Relaxed surfaces of Cu2MgSnS4 (I-4)

Miller indices refer to the conventional cell with roughly a = 5.5 Å, c = 10.9 Å. A slab's termination, or an adsorbate's site, needn't be the most stable one. Unless it was free, the lattice is the bulk crystal's, which may come from another functional.

A (110) slab (12 Cu, 6 Mg, 24 S and 6 Sn atoms), relaxed in r2SCAN+rVV10:
48
Lattice="7.6864 0 0 0 11.025 0 0 0 25.8495" pbc="T T F"
S 1.917 1.577 6.964
Cu 0.748 0.056 7.839
Sn 4.047 0.718 7.894
S 0.255 6.157 7.867
Cu 2.103 2.833 8.882
S 3.879 4.285 8.966
Mg 1.727 8.049 9.006
S 3.711 9.519 8.979
S 7.419 9.611 8.981
S 0.333 4.397 9.114
Cu 6.652 7.478 9.079
Mg 5.952 3.108 9.201
Cu 3.79 -0.001 10.733
S 1.968 1.51 10.846
Sn 7.681 0.053 10.946
S 5.665 1.454 11.003
Sn 3.845 5.501 11.04
S 5.902 6.788 11.049
Cu 0.115 5.36 11.157
S 1.877 6.892 11.172
S 3.782 9.735 12.738
Mg 1.946 2.801 12.931
Cu 5.662 2.782 12.877
Mg 5.74 8.313 12.918
S 0.113 9.598 12.875
S 7.573 4.086 12.974
Cu 2.024 8.294 12.973
S 3.904 4.222 13.111
S 5.81 1.38 14.677
Cu 7.571 10.873 14.692
S 1.784 1.276 14.801
S 2.022 6.967 14.847
Sn 3.842 11.013 14.809
Sn 0.005 5.565 14.904
S 5.718 7.023 15.004
Cu 3.896 5.512 15.117
Mg 1.735 8.621 16.649
S 7.354 9.909 16.736
Cu 1.034 1.966 16.771
Mg 5.959 2.537 16.843
S 3.975 4.006 16.87
S 0.268 4.099 16.868
S 3.807 9.797 16.883
Cu 5.584 8.345 16.967
S 7.432 0.645 17.982
Cu 6.938 5.568 18.011
Sn 3.639 6.231 17.955
S 5.769 7.089 18.885

A (101) slab (12 Cu, 6 Mg, 24 S and 6 Sn atoms), relaxed in r2SCAN+rVV10 with the first 22 atoms held:
48
Lattice="6.7199 0 0 -2.3241 9.9417 0 0 0 28.9447" pbc="T T F"
S -0.01 1.495 11.531
S 2.188 6.466 11.531
Cu 4.522 0.972 12.035
Cu 0 5.943 12.035
S 3.34 2.853 12.647
S -1.182 7.824 12.647
Cu 1.162 2.458 13.254
Cu 3.36 7.428 13.254
S 0.08 4.417 13.761
S 2.278 9.388 13.761
Sn 4.522 3.943 14.472
Sn 0 8.914 14.472
S 1.239 1.065 15.076
S 3.437 6.036 15.076
Mg 5.684 0.458 15.691
Mg 1.162 5.429 15.691
S 4.512 2.467 16.406
S -0.01 7.438 16.406
Cu 2.324 1.944 16.91
Cu 4.522 6.915 16.91
S 1.142 3.825 17.521
S 3.34 8.796 17.521
S 5.506 2.148 7.634
S 1.037 7.022 7.575
Cu 6.253 0.217 8.087
S 2.282 3.433 8.803
Cu -0.71 6.602 8.803
Cu 3.688 1.712 8.88
S 4.453 8.257 8.895
Sn 0.044 2.963 9.528
Sn 2.08 7.841 9.477
S 3.414 0.019 10.28
S -1.11 5.004 10.273
Mg 3.288 4.44 10.744
Mg -1.218 9.421 10.77
Cu 1.185 8.401 18.084
Cu 5.685 3.368 18.157
S 4.546 5.358 18.606
S 2.413 0.4 18.65
Sn 0.091 0.066 19.314
Sn 2.276 4.847 19.378
S 1.078 6.946 19.914
S 5.861 2.117 20.08
Mg 3.508 1.863 20.193
Mg -1.263 6.674 20.341
Cu 2.713 7.843 20.909
S 2.459 3.616 21.374
S 4.602 8.639 21.413
